Relaxed structures: Fm-3m LaTe(100) on P63/mmc Mg(0001)

6 cells of LaTe(100) on 15 of Mg(0001), with [01-1] along [11-20]; the film is strained by +3.1% and −0.8% in the plane and −0.1% along its normal. The learned potential PET-MAD placed the film on the substrate, for up to three pairs of terminations. DFT then relaxed up to 6 Å on each side of the interface, with the rest of the substrate held and the rest of the film rigid, and the same atoms of each slab alone.

The interface (24 La, 75 Mg and 24 Te atoms), relaxed in r2SCAN+rVV10:
123
Lattice="-9.4253 0 0 4.7126 -13.6042 0 0 0 38.4" pbc="T T F"
Mg -3.142 -12.697 7.498
Mg 0 -12.697 7.498
Mg 3.142 -12.697 7.498
Mg -4.713 -9.976 7.498
Mg -1.571 -9.976 7.498
Mg 1.571 -9.976 7.498
Mg -6.283 -7.255 7.498
Mg -3.142 -7.255 7.498
Mg 0 -7.255 7.498
Mg -4.712 -4.534 7.498
Mg -1.571 -4.534 7.498
Mg 1.571 -4.534 7.498
Mg -6.283 -1.814 7.498
Mg -3.142 -1.814 7.498
Mg 0 -1.814 7.498
Mg -4.711 -11.791 10.114
Mg -1.57 -11.791 10.114
Mg 1.572 -11.791 10.114
Mg -6.282 -9.07 10.114
Mg -3.14 -9.07 10.114
Mg 0.001 -9.07 10.114
Mg -4.711 -6.35 10.114
Mg -1.57 -6.35 10.114
Mg 1.572 -6.35 10.114
Mg -6.282 -3.629 10.114
Mg -3.14 -3.629 10.114
Mg 0.001 -3.629 10.114
Mg -7.853 -0.908 10.114
Mg -4.711 -0.908 10.114
Mg -1.57 -0.908 10.114
Mg -3.142 -12.697 12.711
Mg 0 -12.697 12.711
Mg 3.142 -12.697 12.711
Mg -4.713 -9.976 12.711
Mg -1.571 -9.976 12.711
Mg 1.571 -9.976 12.711
Mg -6.284 -7.256 12.711
Mg -3.142 -7.256 12.711
Mg 0 -7.256 12.711
Mg -4.713 -4.535 12.711
Mg -1.571 -4.535 12.711
Mg 1.571 -4.535 12.711
Mg -6.284 -1.814 12.711
Mg -3.142 -1.814 12.711
Mg 0 -1.814 12.711
Mg -6.281 -9.034 15.247
Mg -4.731 -11.817 15.31
Mg 1.587 -11.818 15.306
Mg -3.125 -9.059 15.27
Mg -0.019 -9.061 15.267
Mg -4.72 -6.37 15.325
Mg 1.583 -6.368 15.32
Mg -6.28 -3.588 15.336
Mg -3.12 -3.639 15.298
Mg -0.025 -3.639 15.298
Mg -7.846 -0.895 15.298
Mg -4.721 -0.895 15.299
Mg -1.574 -0.882 15.305
Mg -1.57 -11.781 15.385
Mg -1.572 -6.348 15.395
Mg -4.732 -9.955 17.688
Mg 1.588 -9.949 17.679
Mg -4.705 -4.532 17.802
Mg 1.563 -4.529 17.794
Mg -3.162 -1.801 17.807
Mg 0.015 -1.801 17.809
Mg 0.029 -12.652 18
Mg -3.173 -12.649 17.997
Mg -1.571 -9.958 17.959
Mg -3.18 -7.278 18.018
Mg 0.036 -7.278 18.02
Mg -1.574 -4.564 18.088
Mg -6.282 -1.765 18.102
Mg 3.139 -12.703 18.244
Mg -6.285 -7.235 18.272
La -3.853 -9.911 20.936
La 0.742 -9.913 20.926
La 0.789 -5.387 21.047
Te -1.555 -12.199 21.134
Te -1.553 -7.637 21.133
La -3.901 -5.397 21.059
Te -6.267 -3.106 21.138
Te -1.558 -3.114 21.141
La -8.61 -0.842 21.069
La -3.927 -0.832 21.073
Te 3.163 -12.169 21.223
Te -6.274 -7.662 21.236
La -1.536 -12.18 24.344
Te -3.91 -9.919 24.299
Te 0.808 -9.901 24.295
La -1.569 -7.639 24.344
Te -3.909 -5.364 24.343
Te 0.804 -5.381 24.335
Te -8.621 -0.834 24.344
Te -3.906 -0.85 24.348
La 3.148 -12.183 24.399
La -6.248 -7.635 24.402
La -6.274 -3.106 24.353
La -1.541 -3.108 24.358
Te -1.548 -12.174 27.516
Te 3.164 -12.174 27.516
Te -6.261 -7.639 27.516
Te -1.548 -7.639 27.516
Te -6.261 -3.105 27.516
Te -1.548 -3.105 27.516
La -3.905 -9.908 27.654
La 0.807 -9.908 27.654
La -3.905 -5.373 27.654
La 0.807 -5.373 27.654
La -8.618 -0.838 27.654
La -3.905 -0.838 27.654
La -1.545 -12.175 30.585
La 3.167 -12.175 30.585
La -6.258 -7.641 30.585
La -1.545 -7.641 30.585
La -6.258 -3.106 30.585
La -1.545 -3.106 30.585
Te -3.901 -9.909 30.971
Te 0.811 -9.909 30.971
Te -3.901 -5.375 30.971
Te 0.811 -5.375 30.971
Te -8.614 -0.84 30.971
Te -3.901 -0.84 30.971

The strained slab of Fm-3m LaTe(100) alone (24 La and 24 Te atoms), relaxed in r2SCAN+rVV10:
48
Lattice="-9.4253 0 0 4.7126 -13.6042 0 0 0 23.04" pbc="T T F"
Te -1.54 -12.168 6.521
Te 3.173 -12.168 6.521
Te -6.252 -7.633 6.521
Te -1.54 -7.633 6.521
Te -6.252 -3.098 6.521
Te -1.54 -3.098 6.521
La -3.896 -9.899 6.933
La 0.816 -9.899 6.933
La -3.896 -5.364 6.933
La 0.817 -5.364 6.933
La -8.609 -0.83 6.933
La -3.896 -0.83 6.933
La -1.543 -12.167 9.821
La 3.17 -12.167 9.821
La -6.255 -7.633 9.821
La -1.543 -7.633 9.821
La -6.255 -3.098 9.821
La -1.543 -3.098 9.821
Te -3.897 -9.9 10.02
Te 0.816 -9.9 10.02
Te -3.897 -5.365 10.02
Te 0.816 -5.365 10.02
Te -8.61 -0.83 10.02
Te -3.897 -0.83 10.02
Te -1.534 -12.161 13.063
Te 3.179 -12.161 13.063
Te -6.247 -7.626 13.063
Te -1.534 -7.626 13.063
Te -6.247 -3.092 13.063
Te -1.534 -3.092 13.063
La -3.891 -9.895 13.201
La 0.822 -9.895 13.201
La -3.891 -5.36 13.201
La 0.822 -5.36 13.201
La -8.604 -0.825 13.201
La -3.891 -0.825 13.201
La -1.531 -12.162 16.133
La 3.182 -12.162 16.133
La -6.244 -7.627 16.133
La -1.531 -7.627 16.133
La -6.244 -3.093 16.133
La -1.531 -3.093 16.133
Te -3.887 -9.896 16.519
Te 0.826 -9.896 16.519
Te -3.887 -5.362 16.519
Te 0.826 -5.362 16.519
Te -8.599 -0.827 16.519
Te -3.887 -0.827 16.519
